Relaxed structures: F-43m ZnS(110) on Pnma LaAsTe(001)

6 cells of ZnS(110) on 4 of LaAsTe(001), with [1-10] along [100]; the film is strained by +4.0% and +3.9% in the plane and −2.5% along its normal. The learned potential PET-MAD placed the film on the substrate, for up to three pairs of terminations. DFT then relaxed up to 6 Å on each side of the interface, with the rest of the substrate held and the rest of the film rigid, and the same atoms of each slab alone.

The interface (40 As, 40 La, 60 S, 40 Te and 60 Zn atoms), relaxed in r2SCAN+rVV10:
240
Lattice="0 7.8981 0 -16.7335 0 0 0 0 57.6" pbc="T T F"
Te -15.685 3.256 7.126
Te -11.502 3.256 7.126
Te -7.319 3.256 7.126
Te -3.135 3.256 7.126
La -13.588 5.448 7.713
La -9.404 5.448 7.713
La -5.221 5.448 7.713
La -1.038 5.448 7.713
As -13.598 0.599 8.348
As -9.415 0.599 8.348
As -5.231 0.599 8.348
As -1.048 0.599 8.348
As -15.686 7.234 9.26
As -11.503 7.234 9.26
As -7.319 7.234 9.26
As -3.136 7.234 9.26
La -15.687 2.127 10.41
La -11.504 2.127 10.41
La -7.321 2.127 10.41
La -3.137 2.127 10.41
Te -13.595 4.531 10.656
Te -9.412 4.531 10.656
Te -5.228 4.531 10.656
Te -1.045 4.531 10.656
Te -13.596 0.729 12.527
Te -9.413 0.729 12.527
Te -5.229 0.729 12.527
Te -1.046 0.729 12.527
La -15.688 6.134 12.473
La -11.504 6.134 12.473
La -7.321 6.134 12.473
La -3.138 6.134 12.473
As -15.688 3.251 13.689
As -11.504 3.251 13.689
As -7.321 3.251 13.689
As -3.138 3.251 13.689
As -13.596 4.647 14.488
As -9.413 4.647 14.488
As -5.229 4.647 14.488
As -1.046 4.647 14.488
Te -15.688 7.169 15.649
Te -11.504 7.169 15.649
Te -7.321 7.169 15.649
Te -3.138 7.169 15.649
La -13.596 1.764 15.703
La -9.413 1.764 15.703
La -5.229 1.764 15.703
La -1.046 1.764 15.703
Te -15.688 3.22 17.707
Te -11.504 3.22 17.707
Te -7.321 3.22 17.707
Te -3.138 3.22 17.707
La -13.596 5.713 17.653
La -9.413 5.713 17.653
La -5.229 5.713 17.653
La -1.046 5.713 17.653
As -13.596 0.698 18.869
As -9.413 0.698 18.869
As -5.229 0.698 18.869
As -1.046 0.698 18.869
As -15.688 7.2 19.668
As -11.504 7.2 19.668
As -7.321 7.2 19.668
As -3.138 7.2 19.668
Te -13.596 4.678 20.829
Te -9.413 4.678 20.829
Te -5.229 4.678 20.829
Te -1.046 4.678 20.829
La -15.688 2.185 20.883
La -11.504 2.185 20.883
La -7.321 2.185 20.883
La -3.138 2.185 20.883
La -15.688 6.134 22.834
La -11.504 6.134 22.834
La -7.321 6.134 22.834
La -3.138 6.134 22.834
Te -13.596 0.729 22.887
Te -9.413 0.729 22.887
Te -5.229 0.729 22.887
Te -1.046 0.729 22.887
As -15.688 3.251 24.049
As -11.504 3.251 24.049
As -7.321 3.251 24.049
As -3.138 3.251 24.049
As -13.596 4.647 24.848
As -9.413 4.647 24.848
As -5.229 4.647 24.848
As -1.046 4.647 24.848
Te -15.688 7.169 26.009
Te -11.504 7.169 26.009
Te -7.321 7.169 26.009
Te -3.138 7.169 26.009
La -13.596 1.764 26.063
La -9.413 1.764 26.063
La -5.229 1.764 26.063
La -1.046 1.764 26.063
Te -3.153 3.296 27.939
Te -15.682 3.214 28
Te -11.511 3.264 28.047
Te -7.313 3.33 27.991
La -13.615 5.729 28
La -1.036 5.701 27.999
La -9.421 5.748 28.059
La -5.21 5.755 28.075
As -1.04 0.634 29.188
As -13.614 0.667 29.223
As -9.42 0.691 29.242
As -5.228 0.689 29.221
As -15.71 7.156 30.101
As -11.513 7.215 30.097
As -3.138 7.212 30.116
As -7.314 7.273 30.136
La -7.277 2.317 31.037
La -3.037 2.308 30.956
Te -0.951 4.657 31.034
La -15.78 2.225 31.073
La -11.629 2.192 31.132
Te -13.756 4.583 31.056
Te -9.573 4.567 31.312
Te -5.083 4.616 31.568
Zn -3.342 4.623 33.631
S -2 2.427 33.703
Zn -14.138 4.615 33.713
S -1.938 6.481 33.744
S -13.081 2.401 33.767
Zn -8.738 4.604 33.796
S -12.865 6.54 33.793
S -7.401 6.498 33.792
S -7.558 2.466 33.901
Zn -2.98 0.45 34.332
Zn -14.056 0.412 34.368
Zn -8.503 0.432 34.37
S -15.813 4.468 35.445
Zn -0.484 2.553 35.532
Zn -0.525 6.364 35.535
S -15.938 0.512 35.616
Zn -11.614 2.52 35.635
S -10.275 4.461 35.6
S -4.686 4.465 35.604
Zn -6.06 6.385 35.635
S -10.324 0.526 35.711
S -4.773 0.519 35.708
Zn -6.012 2.54 35.653
Zn -11.605 6.409 35.685
S -1.896 2.497 37.441
Zn -14.47 4.461 37.422
Zn -14.444 0.514 37.495
Zn -8.814 0.519 37.536
Zn -3.242 0.509 37.515
S -13.101 2.493 37.468
S -7.499 2.497 37.497
Zn -8.85 4.457 37.474
Zn -3.263 4.466 37.466
S -13.112 6.43 37.503
S -7.513 6.427 37.507
S -1.905 6.427 37.477
S -15.874 0.512 39.33
S -10.296 0.512 39.33
S -4.718 0.512 39.33
Zn -11.639 2.486 39.331
Zn -6.062 2.486 39.331
Zn -0.484 2.486 39.331
S -15.874 4.461 39.33
S -10.296 4.461 39.33
S -4.718 4.461 39.33
Zn -11.639 6.435 39.331
Zn -6.062 6.435 39.331
Zn -0.484 6.435 39.331
Zn -14.428 0.512 41.183
Zn -8.851 0.512 41.183
Zn -3.273 0.512 41.183
S -13.085 2.486 41.182
S -7.507 2.486 41.182
S -1.929 2.486 41.182
Zn -14.428 4.461 41.183
Zn -8.851 4.461 41.183
Zn -3.273 4.461 41.183
S -13.085 6.435 41.182
S -7.507 6.435 41.182
S -1.929 6.435 41.182
S -15.874 0.512 43.034
S -10.296 0.512 43.034
S -4.718 0.512 43.034
Zn -11.639 2.486 43.035
Zn -6.062 2.486 43.035
Zn -0.484 2.486 43.035
S -15.874 4.461 43.034
S -10.296 4.461 43.034
S -4.718 4.461 43.034
Zn -11.639 6.435 43.035
Zn -6.062 6.435 43.035
Zn -0.484 6.435 43.035
Zn -14.428 0.512 44.887
Zn -8.851 0.512 44.887
Zn -3.273 0.512 44.887
S -13.085 2.486 44.886
S -7.507 2.486 44.886
S -1.929 2.486 44.886
Zn -14.428 4.461 44.887
Zn -8.851 4.461 44.887
Zn -3.273 4.461 44.887
S -13.085 6.435 44.886
S -7.507 6.435 44.886
S -1.929 6.435 44.886
S -15.858 0.519 46.75
S -10.28 0.519 46.75
S -4.702 0.519 46.75
Zn -11.63 2.493 46.713
Zn -6.052 2.493 46.713
Zn -0.474 2.493 46.713
S -15.858 4.468 46.75
S -10.28 4.468 46.75
S -4.702 4.468 46.75
Zn -11.63 6.442 46.713
Zn -6.052 6.442 46.713
Zn -0.474 6.442 46.713
S -13.082 2.498 48.591
S -7.504 2.498 48.591
S -1.926 2.498 48.591
S -13.082 6.447 48.591
S -7.504 6.447 48.591
S -1.926 6.447 48.591
Zn -14.419 0.524 48.657
Zn -8.841 0.524 48.657
Zn -3.263 0.524 48.657
Zn -14.419 4.473 48.657
Zn -8.841 4.473 48.657
Zn -3.263 4.473 48.657
Zn -11.25 2.503 49.982
Zn -5.672 2.503 49.982
Zn -0.094 2.503 49.982
Zn -11.25 6.452 49.982
Zn -5.672 6.452 49.982
Zn -0.094 6.452 49.982
S -15.817 0.528 50.505
S -10.239 0.528 50.505
S -4.661 0.528 50.505
S -15.817 4.477 50.505
S -10.239 4.477 50.505
S -4.661 4.477 50.505

The strained slab of F-43m ZnS(110) alone (60 S and 60 Zn atoms), relaxed in r2SCAN+rVV10:
120
Lattice="0 7.8981 0 -16.7335 0 0 0 0 30.24" pbc="T T F"
S -13.034 2.479 6.725
S -7.456 2.48 6.725
S -1.878 2.48 6.726
S -13.034 6.428 6.724
S -7.456 6.429 6.726
S -1.878 6.429 6.725
Zn -14.046 0.505 7.248
Zn -8.467 0.506 7.248
Zn -2.889 0.506 7.248
Zn -14.045 4.454 7.246
Zn -8.468 4.455 7.249
Zn -2.889 4.455 7.248
S -15.878 0.5 8.639
S -10.3 0.5 8.639
S -4.722 0.501 8.639
Zn -11.636 2.475 8.571
Zn -6.057 2.476 8.571
Zn -0.479 2.475 8.571
S -15.877 4.448 8.637
S -10.299 4.449 8.639
S -4.72 4.45 8.639
Zn -11.635 6.424 8.57
Zn -6.057 6.424 8.571
Zn -0.479 6.424 8.57
Zn -14.424 0.495 10.512
Zn -8.846 0.495 10.512
Zn -3.268 0.495 10.513
S -13.074 2.469 10.481
S -7.496 2.469 10.48
S -1.918 2.47 10.48
Zn -14.424 4.444 10.512
Zn -8.845 4.444 10.513
Zn -3.267 4.444 10.513
S -13.074 6.419 10.48
S -7.496 6.419 10.48
S -1.918 6.419 10.48
S -15.88 0.488 12.341
S -10.302 0.488 12.341
S -4.724 0.488 12.341
Zn -11.645 2.462 12.342
Zn -6.067 2.462 12.342
Zn -0.49 2.462 12.342
S -15.88 4.437 12.341
S -10.302 4.437 12.341
S -4.724 4.437 12.341
Zn -11.645 6.412 12.342
Zn -6.067 6.412 12.342
Zn -0.49 6.412 12.342
Zn -14.434 0.488 14.194
Zn -8.856 0.488 14.194
Zn -3.279 0.488 14.194
S -13.091 2.463 14.193
S -7.513 2.463 14.193
S -1.935 2.463 14.193
Zn -14.434 4.437 14.194
Zn -8.856 4.437 14.194
Zn -3.279 4.437 14.194
S -13.091 6.412 14.193
S -7.513 6.412 14.193
S -1.935 6.412 14.193
S -15.88 0.488 16.045
S -10.302 0.488 16.045
S -4.724 0.488 16.045
Zn -11.645 2.462 16.046
Zn -6.067 2.462 16.046
Zn -0.49 2.462 16.046
S -15.88 4.437 16.045
S -10.302 4.437 16.045
S -4.724 4.437 16.045
Zn -11.645 6.412 16.046
Zn -6.067 6.412 16.046
Zn -0.49 6.412 16.046
Zn -14.434 0.488 17.898
Zn -8.856 0.488 17.898
Zn -3.279 0.488 17.898
S -13.091 2.463 17.897
S -7.513 2.463 17.897
S -1.935 2.463 17.897
Zn -14.434 4.437 17.898
Zn -8.856 4.437 17.898
Zn -3.279 4.437 17.898
S -13.091 6.412 17.897
S -7.513 6.412 17.897
S -1.935 6.412 17.897
Zn -11.636 2.47 19.724
Zn -6.058 2.47 19.724
Zn -0.48 2.47 19.724
Zn -11.636 6.419 19.724
Zn -6.058 6.419 19.724
Zn -0.48 6.419 19.724
S -15.864 0.495 19.761
S -10.286 0.495 19.761
S -4.708 0.495 19.761
S -15.864 4.444 19.761
S -10.286 4.444 19.761
S -4.708 4.444 19.761
S -13.088 2.475 21.602
S -7.51 2.475 21.602
S -1.932 2.475 21.602
S -13.088 6.424 21.602
S -7.51 6.424 21.602
S -1.932 6.424 21.602
Zn -14.424 0.5 21.668
Zn -8.847 0.5 21.668
Zn -3.269 0.5 21.668
Zn -14.424 4.449 21.668
Zn -8.847 4.449 21.668
Zn -3.269 4.449 21.668
Zn -11.256 2.48 22.993
Zn -5.678 2.48 22.993
Zn -0.1 2.48 22.993
Zn -11.256 6.429 22.993
Zn -5.678 6.429 22.993
Zn -0.1 6.429 22.993
S -15.823 0.504 23.516
S -10.245 0.504 23.516
S -4.667 0.504 23.516
S -15.823 4.453 23.516
S -10.245 4.453 23.516
S -4.667 4.453 23.516
